Relaxed structures from a DFT study of an adlayer of MeCp on Pt(111)

They can include metastable forms and reference structures, such as a clean host or a free molecule. Learned potentials proposed many of the starting structures, and made any amorphous part.

A slab (C6H7Pt100), relaxed in rev-vdW-DF2 with the first 50 atoms held:
113
Lattice="13.9799 0 0 -6.99 12.107 0 0 0 27.5" pbc="T T F"
Pt 0 0 6
Pt 2.796 0 6
Pt 5.592 0 6
Pt 8.388 0 6
Pt 11.184 0 6
Pt -1.398 2.421 6
Pt 1.398 2.421 6
Pt 4.194 2.421 6
Pt 6.99 2.421 6
Pt 9.786 2.421 6
Pt -2.796 4.843 6
Pt 0 4.843 6
Pt 2.796 4.843 6
Pt 5.592 4.843 6
Pt 8.388 4.843 6
Pt -4.194 7.264 6
Pt -1.398 7.264 6
Pt 1.398 7.264 6
Pt 4.194 7.264 6
Pt 6.99 7.264 6
Pt -5.592 9.686 6
Pt -2.796 9.686 6
Pt 0 9.686 6
Pt 2.796 9.686 6
Pt 5.592 9.686 6
Pt 0 1.614 8.283
Pt 2.796 1.614 8.283
Pt 5.592 1.614 8.283
Pt 8.388 1.614 8.283
Pt 11.184 1.614 8.283
Pt -1.398 4.036 8.283
Pt 1.398 4.036 8.283
Pt 4.194 4.036 8.283
Pt 6.99 4.036 8.283
Pt 9.786 4.036 8.283
Pt -2.796 6.457 8.283
Pt 0 6.457 8.283
Pt 2.796 6.457 8.283
Pt 5.592 6.457 8.283
Pt 8.388 6.457 8.283
Pt -4.194 8.878 8.283
Pt -1.398 8.878 8.283
Pt 1.398 8.878 8.283
Pt 4.194 8.878 8.283
Pt 6.99 8.878 8.283
Pt -5.592 11.3 8.283
Pt -2.796 11.3 8.283
Pt 0 11.3 8.283
Pt 2.796 11.3 8.283
Pt 5.592 11.3 8.283
Pt 4.198 0.809 10.533
Pt 7.002 0.812 10.533
Pt 2.796 3.221 10.523
Pt 5.601 3.232 10.535
Pt 8.404 3.227 10.527
Pt -1.392 5.647 10.54
Pt 1.409 5.641 10.532
Pt 4.207 5.647 10.536
Pt 6.998 5.649 10.538
Pt 9.794 5.641 10.534
Pt -2.789 8.067 10.539
Pt 0.011 8.067 10.54
Pt 2.811 8.07 10.533
Pt 5.604 8.079 10.526
Pt 8.391 8.074 10.534
Pt -4.183 10.489 10.541
Pt -1.389 10.492 10.539
Pt 1.406 10.492 10.54
Pt 1.381 0.788 10.591
Pt 9.811 0.797 10.566
Pt 12.593 0.806 10.583
Pt -0.02 3.208 10.591
Pt 11.218 3.208 10.593
Pt 4.204 10.511 10.564
Pt 6.999 10.524 10.591
Pt 4.236 2.426 12.832
Pt 6.993 2.426 12.835
Pt 9.733 2.445 12.815
Pt 1.497 2.464 12.801
Pt 5.612 4.844 12.839
Pt -2.801 4.883 12.837
Pt 0.036 4.892 12.821
Pt 2.83 4.859 12.831
Pt 8.392 4.853 12.839
Pt 4.21 7.25 12.831
Pt -4.177 7.262 12.832
Pt -1.381 7.273 12.837
Pt 1.418 7.271 12.831
Pt 7.009 7.25 12.835
Pt -5.546 9.647 12.837
Pt 5.597 9.618 12.809
Pt -2.767 9.677 12.839
Pt 0.014 9.681 12.837
Pt 2.796 9.662 12.827
Pt -4.121 12.093 12.829
Pt -1.371 12.103 12.832
Pt 1.386 12.103 12.832
Pt 4.172 12.085 12.922
Pt -1.388 2.472 13
Pt -6.927 12.077 13.001
C 11.721 0.303 14.932
C 0.091 0.802 15.021
C 11.928 1.789 14.976
C -0.649 2.086 15.021
C 6.12 11.844 14.976
H 1.097 0.716 15.435
H 11.15 2.451 15.362
H -0.219 3 15.432
H 6.303 10.839 15.361
H 9.711 0.17 15.735
H 3.616 10.738 15.744
C 3.711 11.824 15.889
H 4.024 12.011 16.933

A slab (C6H7Pt100), relaxed in rev-vdW-DF2 with the first 50 atoms held:
113
Lattice="13.9799 0 0 -6.99 12.107 0 0 0 27.5" pbc="T T F"
Pt 0 0 6
Pt 2.796 0 6
Pt 5.592 0 6
Pt 8.388 0 6
Pt 11.184 0 6
Pt -1.398 2.421 6
Pt 1.398 2.421 6
Pt 4.194 2.421 6
Pt 6.99 2.421 6
Pt 9.786 2.421 6
Pt -2.796 4.843 6
Pt 0 4.843 6
Pt 2.796 4.843 6
Pt 5.592 4.843 6
Pt 8.388 4.843 6
Pt -4.194 7.264 6
Pt -1.398 7.264 6
Pt 1.398 7.264 6
Pt 4.194 7.264 6
Pt 6.99 7.264 6
Pt -5.592 9.686 6
Pt -2.796 9.686 6
Pt 0 9.686 6
Pt 2.796 9.686 6
Pt 5.592 9.686 6
Pt 0 1.614 8.283
Pt 2.796 1.614 8.283
Pt 5.592 1.614 8.283
Pt 8.388 1.614 8.283
Pt 11.184 1.614 8.283
Pt -1.398 4.036 8.283
Pt 1.398 4.036 8.283
Pt 4.194 4.036 8.283
Pt 6.99 4.036 8.283
Pt 9.786 4.036 8.283
Pt -2.796 6.457 8.283
Pt 0 6.457 8.283
Pt 2.796 6.457 8.283
Pt 5.592 6.457 8.283
Pt 8.388 6.457 8.283
Pt -4.194 8.878 8.283
Pt -1.398 8.878 8.283
Pt 1.398 8.878 8.283
Pt 4.194 8.878 8.283
Pt 6.99 8.878 8.283
Pt -5.592 11.3 8.283
Pt -2.796 11.3 8.283
Pt 0 11.3 8.283
Pt 2.796 11.3 8.283
Pt 5.592 11.3 8.283
Pt 1.413 0.806 10.535
Pt 4.206 0.811 10.521
Pt 6.992 0.81 10.533
Pt 9.792 0.802 10.539
Pt 12.593 0.803 10.54
Pt 0.007 3.227 10.542
Pt 8.399 3.224 10.54
Pt 11.193 3.227 10.539
Pt 9.789 5.65 10.534
Pt -1.385 5.652 10.535
Pt -2.788 8.071 10.536
Pt 0.016 8.067 10.527
Pt 8.387 8.062 10.524
Pt -4.181 10.487 10.535
Pt -1.391 10.489 10.536
Pt 1.405 10.483 10.533
Pt 4.2 10.489 10.54
Pt 7.001 10.484 10.531
Pt 2.803 3.248 10.563
Pt 5.601 3.264 10.598
Pt 1.423 5.638 10.568
Pt 4.205 5.647 10.589
Pt 6.972 5.63 10.592
Pt 2.828 8.05 10.59
Pt 5.573 8.049 10.588
Pt 0.019 0.003 12.831
Pt 11.201 0.006 12.837
Pt 4.195 2.348 12.794
Pt -1.385 2.414 12.837
Pt 1.397 2.394 12.832
Pt 7.038 2.378 12.834
Pt 9.813 2.41 12.84
Pt -2.772 4.835 12.832
Pt -0.01 4.835 12.837
Pt 8.454 4.824 12.833
Pt -4.154 7.264 12.832
Pt -1.396 7.264 12.835
Pt 1.345 7.284 12.813
Pt 7.087 7.299 12.8
Pt -5.559 9.696 12.831
Pt -2.776 9.682 12.839
Pt 0.003 9.692 12.839
Pt 2.79 9.723 12.834
Pt 5.629 9.732 12.819
Pt -4.181 12.085 12.83
Pt -1.379 12.088 12.831
Pt 1.415 12.1 12.832
Pt 2.78 4.812 12.928
Pt 5.648 4.803 13.035
Pt 4.203 7.316 12.989
C 3.366 5.174 14.918
C 5.689 5.696 15.034
C 3.535 6.654 14.979
C 4.936 6.971 15.013
C 4.749 4.604 15.059
H 2.745 7.311 15.344
H 4.323 2.512 15.425
H 5.354 7.895 15.412
H 2.58 4.728 15.541
H 6.695 5.634 15.454
H 6.023 2.977 15.702
C 4.983 3.316 15.791
H 4.753 3.478 16.86

A slab (C6H7Pt100), relaxed in rev-vdW-DF2 with the first 50 atoms held:
113
Lattice="13.9799 0 0 -6.99 12.107 0 0 0 27.5" pbc="T T F"
Pt 0 0 6
Pt 2.796 0 6
Pt 5.592 0 6
Pt 8.388 0 6
Pt 11.184 0 6
Pt -1.398 2.421 6
Pt 1.398 2.421 6
Pt 4.194 2.421 6
Pt 6.99 2.421 6
Pt 9.786 2.421 6
Pt -2.796 4.843 6
Pt 0 4.843 6
Pt 2.796 4.843 6
Pt 5.592 4.843 6
Pt 8.388 4.843 6
Pt -4.194 7.264 6
Pt -1.398 7.264 6
Pt 1.398 7.264 6
Pt 4.194 7.264 6
Pt 6.99 7.264 6
Pt -5.592 9.686 6
Pt -2.796 9.686 6
Pt 0 9.686 6
Pt 2.796 9.686 6
Pt 5.592 9.686 6
Pt 0 1.614 8.283
Pt 2.796 1.614 8.283
Pt 5.592 1.614 8.283
Pt 8.388 1.614 8.283
Pt 11.184 1.614 8.283
Pt -1.398 4.036 8.283
Pt 1.398 4.036 8.283
Pt 4.194 4.036 8.283
Pt 6.99 4.036 8.283
Pt 9.786 4.036 8.283
Pt -2.796 6.457 8.283
Pt 0 6.457 8.283
Pt 2.796 6.457 8.283
Pt 5.592 6.457 8.283
Pt 8.388 6.457 8.283
Pt -4.194 8.878 8.283
Pt -1.398 8.878 8.283
Pt 1.398 8.878 8.283
Pt 4.194 8.878 8.283
Pt 6.99 8.878 8.283
Pt -5.592 11.3 8.283
Pt -2.796 11.3 8.283
Pt 0 11.3 8.283
Pt 2.796 11.3 8.283
Pt 5.592 11.3 8.283
Pt 1.409 0.792 10.527
Pt 9.788 0.791 10.526
Pt 12.588 0.798 10.538
Pt 0.003 3.218 10.535
Pt 2.798 3.216 10.534
Pt 5.598 3.222 10.541
Pt 8.398 3.215 10.534
Pt 11.195 3.216 10.535
Pt 1.398 5.646 10.534
Pt 4.2 5.641 10.539
Pt 7 5.642 10.54
Pt 9.8 5.643 10.529
Pt -1.391 5.652 10.521
Pt 2.805 8.063 10.541
Pt 5.599 8.067 10.539
Pt 8.394 8.068 10.538
Pt 4.193 10.487 10.535
Pt 7.004 10.489 10.534
Pt 4.213 0.792 10.562
Pt 6.982 0.791 10.558
Pt -2.785 8.102 10.596
Pt 0.01 8.097 10.592
Pt -4.156 10.472 10.597
Pt -1.391 10.484 10.586
Pt 1.375 10.469 10.593
Pt 2.752 0.028 12.815
Pt 8.45 0.026 12.805
Pt -1.386 2.4 12.839
Pt 1.397 2.414 12.835
Pt 4.191 2.435 12.834
Pt 7.014 2.433 12.828
Pt 9.81 2.413 12.831
Pt 0.02 4.801 12.832
Pt 2.815 4.821 12.833
Pt 5.605 4.832 12.837
Pt 8.394 4.82 12.83
Pt 11.19 4.803 12.829
Pt -1.38 7.155 12.799
Pt 1.447 7.206 12.833
Pt 4.217 7.243 12.84
Pt 6.993 7.244 12.837
Pt 9.764 7.206 12.812
Pt 2.85 9.662 12.837
Pt 5.606 9.67 12.833
Pt 8.36 9.668 12.84
Pt 4.218 12.094 12.835
Pt 6.986 12.094 12.84
Pt 5.599 0.038 12.899
Pt -2.826 9.64 13.031
Pt 0.047 9.636 13.011
C -1.379 11.498 14.892
C -0.646 9.232 15.044
C -2.563 10.599 14.996
C -0.196 10.594 14.982
C -2.137 9.227 15.095
H 0.771 10.941 15.348
H -3.521 10.957 15.377
H 5.616 0.303 15.502
H -2.584 7.152 15.522
H -0.066 8.41 15.467
H -3.962 8.264 15.737
C -2.875 8.16 15.852
H -2.626 8.253 16.925

A slab (C6H7Pt100), relaxed in rev-vdW-DF2 with the first 50 atoms held:
113
Lattice="13.9799 0 0 -6.99 12.107 0 0 0 27.5" pbc="T T F"
Pt 0 0 6
Pt 2.796 0 6
Pt 5.592 0 6
Pt 8.388 0 6
Pt 11.184 0 6
Pt -1.398 2.421 6
Pt 1.398 2.421 6
Pt 4.194 2.421 6
Pt 6.99 2.421 6
Pt 9.786 2.421 6
Pt -2.796 4.843 6
Pt 0 4.843 6
Pt 2.796 4.843 6
Pt 5.592 4.843 6
Pt 8.388 4.843 6
Pt -4.194 7.264 6
Pt -1.398 7.264 6
Pt 1.398 7.264 6
Pt 4.194 7.264 6
Pt 6.99 7.264 6
Pt -5.592 9.686 6
Pt -2.796 9.686 6
Pt 0 9.686 6
Pt 2.796 9.686 6
Pt 5.592 9.686 6
Pt 0 1.614 8.283
Pt 2.796 1.614 8.283
Pt 5.592 1.614 8.283
Pt 8.388 1.614 8.283
Pt 11.184 1.614 8.283
Pt -1.398 4.036 8.283
Pt 1.398 4.036 8.283
Pt 4.194 4.036 8.283
Pt 6.99 4.036 8.283
Pt 9.786 4.036 8.283
Pt -2.796 6.457 8.283
Pt 0 6.457 8.283
Pt 2.796 6.457 8.283
Pt 5.592 6.457 8.283
Pt 8.388 6.457 8.283
Pt -4.194 8.878 8.283
Pt -1.398 8.878 8.283
Pt 1.398 8.878 8.283
Pt 4.194 8.878 8.283
Pt 6.99 8.878 8.283
Pt -5.592 11.3 8.283
Pt -2.796 11.3 8.283
Pt 0 11.3 8.283
Pt 2.796 11.3 8.283
Pt 5.592 11.3 8.283
Pt 1.404 0.802 10.539
Pt 4.205 0.803 10.54
Pt 7.005 0.806 10.535
Pt 9.797 0.811 10.521
Pt 12.584 0.81 10.533
Pt 0.011 3.224 10.54
Pt 2.805 3.227 10.539
Pt 5.599 3.227 10.542
Pt 1.401 5.65 10.534
Pt 4.206 5.652 10.535
Pt -0.001 8.062 10.524
Pt 2.804 8.071 10.536
Pt 5.608 8.067 10.527
Pt -4.188 10.489 10.54
Pt -1.387 10.484 10.531
Pt 1.41 10.487 10.535
Pt 4.201 10.489 10.536
Pt 6.996 10.483 10.533
Pt 8.395 3.248 10.563
Pt 11.193 3.264 10.598
Pt -1.417 5.63 10.592
Pt 7.015 5.638 10.568
Pt 9.796 5.647 10.589
Pt -2.816 8.049 10.588
Pt 8.42 8.05 10.59
Pt 2.812 0.006 12.837
Pt 5.611 0.004 12.831
Pt 9.786 2.348 12.793
Pt -1.351 2.378 12.834
Pt 1.425 2.411 12.84
Pt 4.207 2.415 12.837
Pt 6.988 2.395 12.832
Pt 0.065 4.824 12.833
Pt 2.82 4.835 12.832
Pt 5.581 4.835 12.837
Pt -1.302 7.299 12.801
Pt 1.438 7.264 12.832
Pt 4.195 7.265 12.835
Pt 6.936 7.285 12.813
Pt -5.598 9.723 12.835
Pt -2.76 9.732 12.819
Pt 0.033 9.696 12.831
Pt 2.815 9.682 12.839
Pt 5.595 9.692 12.839
Pt -6.973 12.101 12.832
Pt 1.411 12.085 12.83
Pt 4.212 12.088 12.831
Pt 8.37 4.813 12.928
Pt -2.741 4.803 13.035
Pt -4.185 7.316 12.99
C 8.955 5.175 14.918
C -2.702 5.691 15.036
C 9.127 6.654 14.979
C -3.452 6.968 15.014
C 10.335 4.602 15.059
H 8.339 7.314 15.345
H 9.905 2.509 15.414
H -3.031 7.891 15.414
H 8.167 4.731 15.54
H -1.696 5.626 15.456
H 11.604 2.971 15.705
C 10.563 3.311 15.788
H 10.326 3.468 16.856

A slab (C6H7Pt100), relaxed in rev-vdW-DF2 with the first 50 atoms held:
113
Lattice="13.9799 0 0 -6.99 12.107 0 0 0 27.5" pbc="T T F"
Pt 0 0 6
Pt 2.796 0 6
Pt 5.592 0 6
Pt 8.388 0 6
Pt 11.184 0 6
Pt -1.398 2.421 6
Pt 1.398 2.421 6
Pt 4.194 2.421 6
Pt 6.99 2.421 6
Pt 9.786 2.421 6
Pt -2.796 4.843 6
Pt 0 4.843 6
Pt 2.796 4.843 6
Pt 5.592 4.843 6
Pt 8.388 4.843 6
Pt -4.194 7.264 6
Pt -1.398 7.264 6
Pt 1.398 7.264 6
Pt 4.194 7.264 6
Pt 6.99 7.264 6
Pt -5.592 9.686 6
Pt -2.796 9.686 6
Pt 0 9.686 6
Pt 2.796 9.686 6
Pt 5.592 9.686 6
Pt 0 1.614 8.283
Pt 2.796 1.614 8.283
Pt 5.592 1.614 8.283
Pt 8.388 1.614 8.283
Pt 11.184 1.614 8.283
Pt -1.398 4.036 8.283
Pt 1.398 4.036 8.283
Pt 4.194 4.036 8.283
Pt 6.99 4.036 8.283
Pt 9.786 4.036 8.283
Pt -2.796 6.457 8.283
Pt 0 6.457 8.283
Pt 2.796 6.457 8.283
Pt 5.592 6.457 8.283
Pt 8.388 6.457 8.283
Pt -4.194 8.878 8.283
Pt -1.398 8.878 8.283
Pt 1.398 8.878 8.283
Pt 4.194 8.878 8.283
Pt 6.99 8.878 8.283
Pt -5.592 11.3 8.283
Pt -2.796 11.3 8.283
Pt 0 11.3 8.283
Pt 2.796 11.3 8.283
Pt 5.592 11.3 8.283
Pt 1.413 0.824 10.539
Pt 4.191 0.812 10.527
Pt 6.981 0.799 10.526
Pt 9.787 0.808 10.536
Pt 12.594 0.816 10.541
Pt 0.021 3.24 10.543
Pt 5.602 3.241 10.542
Pt 8.402 3.225 10.534
Pt 11.201 3.233 10.539
Pt -1.373 5.655 10.54
Pt 9.797 5.653 10.535
Pt -2.82 8.066 10.537
Pt 0.002 8.072 10.522
Pt -4.212 10.479 10.538
Pt -1.422 10.483 10.538
Pt 1.382 10.494 10.526
Pt 4.194 10.503 10.535
Pt 6.995 10.494 10.531
Pt 2.814 3.27 10.581
Pt 1.445 5.647 10.593
Pt 6.994 5.65 10.561
Pt 4.21 5.672 10.584
Pt 8.332 8.041 10.605
Pt 2.818 8.076 10.571
Pt 5.583 8.061 10.605
Pt 0.023 0.029 12.831
Pt 8.383 0.022 12.83
Pt 11.195 0.049 12.837
Pt -1.362 2.447 12.835
Pt 1.427 2.441 12.84
Pt 4.213 2.374 12.819
Pt 7.029 2.37 12.816
Pt 9.821 2.425 12.835
Pt 5.673 4.75 12.849
Pt 8.449 4.813 12.823
Pt -2.769 4.851 12.834
Pt 0.033 4.857 12.842
Pt -1.416 7.274 12.829
Pt 1.321 7.316 12.812
Pt 9.777 7.256 12.846
Pt -2.823 9.679 12.837
Pt -0.036 9.711 12.837
Pt 8.373 9.675 12.842
Pt 2.739 9.797 12.827
Pt 5.61 9.786 12.808
Pt -4.193 12.1 12.831
Pt -1.407 12.092 12.832
Pt 2.917 4.862 13.023
Pt 6.951 7.189 13.041
Pt 4.107 7.452 12.951
C 5.388 5.208 14.862
C 3.874 5.372 14.896
C 6.006 6.597 14.903
C 3.634 6.823 15.004
C 4.875 7.535 15.009
H 2.689 7.242 15.354
H 4.989 8.562 15.358
H 5.518 3.187 15.642
H 3.323 4.702 15.572
H 6.865 6.734 15.576
H 7.062 4.076 15.655
C 5.976 4.175 15.799
H 5.791 4.48 16.846

A slab (C12H14Pt100), relaxed in rev-vdW-DF2 with the first 50 atoms held:
126
Lattice="13.9799 0 0 -6.99 12.107 0 0 0 27.5" pbc="T T F"
Pt 0 0 6
Pt 2.796 0 6
Pt 5.592 0 6
Pt 8.388 0 6
Pt 11.184 0 6
Pt -1.398 2.421 6
Pt 1.398 2.421 6
Pt 4.194 2.421 6
Pt 6.99 2.421 6
Pt 9.786 2.421 6
Pt -2.796 4.843 6
Pt 0 4.843 6
Pt 2.796 4.843 6
Pt 5.592 4.843 6
Pt 8.388 4.843 6
Pt -4.194 7.264 6
Pt -1.398 7.264 6
Pt 1.398 7.264 6
Pt 4.194 7.264 6
Pt 6.99 7.264 6
Pt -5.592 9.686 6
Pt -2.796 9.686 6
Pt 0 9.686 6
Pt 2.796 9.686 6
Pt 5.592 9.686 6
Pt 0 1.614 8.283
Pt 2.796 1.614 8.283
Pt 5.592 1.614 8.283
Pt 8.388 1.614 8.283
Pt 11.184 1.614 8.283
Pt -1.398 4.036 8.283
Pt 1.398 4.036 8.283
Pt 4.194 4.036 8.283
Pt 6.99 4.036 8.283
Pt 9.786 4.036 8.283
Pt -2.796 6.457 8.283
Pt 0 6.457 8.283
Pt 2.796 6.457 8.283
Pt 5.592 6.457 8.283
Pt 8.388 6.457 8.283
Pt -4.194 8.878 8.283
Pt -1.398 8.878 8.283
Pt 1.398 8.878 8.283
Pt 4.194 8.878 8.283
Pt 6.99 8.878 8.283
Pt -5.592 11.3 8.283
Pt -2.796 11.3 8.283
Pt 0 11.3 8.283
Pt 2.796 11.3 8.283
Pt 5.592 11.3 8.283
Pt 1.394 0.784 10.547
Pt 6.982 0.801 10.545
Pt 2.789 3.217 10.519
Pt 5.593 3.231 10.534
Pt 8.4 3.215 10.515
Pt -1.391 5.65 10.521
Pt 1.399 5.64 10.524
Pt 4.198 5.643 10.536
Pt 6.992 5.644 10.534
Pt 9.795 5.638 10.519
Pt 2.813 8.066 10.531
Pt 5.595 8.075 10.523
Pt 8.386 8.069 10.528
Pt 4.211 0.798 10.553
Pt 9.815 0.781 10.569
Pt 12.587 0.797 10.579
Pt -0.023 3.197 10.583
Pt 11.219 3.2 10.582
Pt -2.786 8.101 10.591
Pt 0.014 8.097 10.588
Pt -4.155 10.471 10.592
Pt -1.388 10.486 10.581
Pt 1.38 10.469 10.586
Pt 4.199 10.52 10.586
Pt 7.004 10.508 10.559
Pt 2.781 0.029 12.807
Pt 8.388 0.027 12.785
Pt 1.461 2.439 12.811
Pt 4.204 2.447 12.835
Pt 6.978 2.45 12.833
Pt 9.716 2.466 12.797
Pt 0.045 4.844 12.826
Pt 2.826 4.832 12.839
Pt 5.596 4.84 12.848
Pt 8.366 4.843 12.836
Pt 11.159 4.859 12.819
Pt -1.38 7.168 12.797
Pt 1.452 7.208 12.831
Pt 4.214 7.228 12.846
Pt 6.99 7.231 12.839
Pt 9.752 7.218 12.808
Pt 2.829 9.617 12.834
Pt 5.618 9.603 12.812
Pt 8.373 9.643 12.839
Pt 5.589 0.039 12.894
Pt -6.959 12.075 12.926
Pt -1.394 2.462 12.996
Pt -2.825 9.639 13.029
Pt 0.041 9.632 13.008
Pt 4.17 12.061 13
C 13.458 0.309 14.934
C -1.382 11.491 14.888
C 11.106 0.797 15.019
C -0.735 1.794 14.974
C 11.839 2.086 15.015
C -0.648 9.223 15.043
C -2.564 10.59 14.993
C -0.2 10.585 14.977
C 5.082 11.843 14.982
C -2.139 9.218 15.093
H 0.768 10.931 15.343
H 10.098 0.713 15.424
H 0.04 2.461 15.357
H 11.402 3 15.418
H 4.905 10.836 15.365
H -3.522 10.945 15.376
H 5.613 0.296 15.498
H -2.585 7.145 15.521
H -0.067 8.4 15.462
H -3.965 8.252 15.728
H 1.468 0.231 15.774
H 7.609 10.766 15.757
C -2.878 8.153 15.852
C -6.498 11.848 15.909
H -2.635 8.247 16.926
H -6.833 12.021 16.948

A slab (C12H14Pt100), relaxed in rev-vdW-DF2 with the first 50 atoms held:
126
Lattice="13.9799 0 0 -6.99 12.107 0 0 0 27.5" pbc="T T F"
Pt 0 0 6
Pt 2.796 0 6
Pt 5.592 0 6
Pt 8.388 0 6
Pt 11.184 0 6
Pt -1.398 2.421 6
Pt 1.398 2.421 6
Pt 4.194 2.421 6
Pt 6.99 2.421 6
Pt 9.786 2.421 6
Pt -2.796 4.843 6
Pt 0 4.843 6
Pt 2.796 4.843 6
Pt 5.592 4.843 6
Pt 8.388 4.843 6
Pt -4.194 7.264 6
Pt -1.398 7.264 6
Pt 1.398 7.264 6
Pt 4.194 7.264 6
Pt 6.99 7.264 6
Pt -5.592 9.686 6
Pt -2.796 9.686 6
Pt 0 9.686 6
Pt 2.796 9.686 6
Pt 5.592 9.686 6
Pt 0 1.614 8.283
Pt 2.796 1.614 8.283
Pt 5.592 1.614 8.283
Pt 8.388 1.614 8.283
Pt 11.184 1.614 8.283
Pt -1.398 4.036 8.283
Pt 1.398 4.036 8.283
Pt 4.194 4.036 8.283
Pt 6.99 4.036 8.283
Pt 9.786 4.036 8.283
Pt -2.796 6.457 8.283
Pt 0 6.457 8.283
Pt 2.796 6.457 8.283
Pt 5.592 6.457 8.283
Pt 8.388 6.457 8.283
Pt -4.194 8.878 8.283
Pt -1.398 8.878 8.283
Pt 1.398 8.878 8.283
Pt 4.194 8.878 8.283
Pt 6.99 8.878 8.283
Pt -5.592 11.3 8.283
Pt -2.796 11.3 8.283
Pt 0 11.3 8.283
Pt 2.796 11.3 8.283
Pt 5.592 11.3 8.283
Pt 4.197 0.813 10.514
Pt 6.993 0.809 10.523
Pt 8.401 3.22 10.523
Pt -1.389 5.65 10.53
Pt 9.781 5.641 10.524
Pt -2.794 8.064 10.535
Pt 0.01 8.059 10.524
Pt 5.577 8.065 10.547
Pt 8.382 8.06 10.518
Pt -4.181 10.48 10.534
Pt -1.396 10.486 10.533
Pt 1.399 10.482 10.53
Pt 1.396 0.788 10.55
Pt 9.818 0.786 10.588
Pt 12.591 0.801 10.579
Pt -0.02 3.209 10.586
Pt 11.217 3.209 10.588
Pt 2.795 3.255 10.569
Pt 5.594 3.26 10.582
Pt 1.43 5.627 10.585
Pt 4.195 5.644 10.581
Pt 6.959 5.631 10.584
Pt 2.82 8.061 10.559
Pt 4.202 10.52 10.588
Pt 7.002 10.502 10.555
Pt 4.211 2.32 12.796
Pt 1.439 2.383 12.788
Pt 7.001 2.373 12.827
Pt 9.717 2.457 12.806
Pt -2.808 4.89 12.825
Pt -0.029 4.881 12.834
Pt 8.421 4.854 12.836
Pt -4.177 7.27 12.837
Pt -1.411 7.275 12.845
Pt 1.342 7.303 12.814
Pt 7.051 7.287 12.808
Pt 5.63 9.637 12.8
Pt -5.552 9.661 12.834
Pt -2.786 9.668 12.848
Pt -0.019 9.679 12.841
Pt 2.756 9.667 12.83
Pt -4.163 12.062 12.833
Pt -1.396 12.066 12.835
Pt 1.353 12.078 12.825
Pt 4.189 7.291 12.92
Pt -6.952 12.069 12.922
Pt -1.401 2.462 12.995
Pt 2.755 4.827 13.001
Pt 5.639 4.811 13.001
Pt 4.153 12.074 12.997
C 13.449 0.298 14.928
C 4.2 6.65 14.93
C 11.098 0.802 15.02
C -0.738 1.785 14.972
C 11.839 2.085 15.019
C 3.459 4.365 15.024
C 4.94 4.364 15.023
C 3.015 5.73 14.98
C 5.384 5.728 14.975
C 5.068 11.843 14.975
H 10.089 0.716 15.426
H 0.04 2.447 15.357
H 11.411 3.002 15.425
H 2.884 3.532 15.428
H 5.518 3.533 15.431
H 2.053 6.076 15.362
H 6.347 6.072 15.357
H 4.883 10.84 15.362
H 3.328 8.46 15.744
H 1.47 0.17 15.755
H 5.114 8.422 15.765
H 7.572 10.739 15.755
C 4.206 7.816 15.901
C -6.512 11.824 15.9
H 4.188 7.443 16.942
H -6.838 12.012 16.94
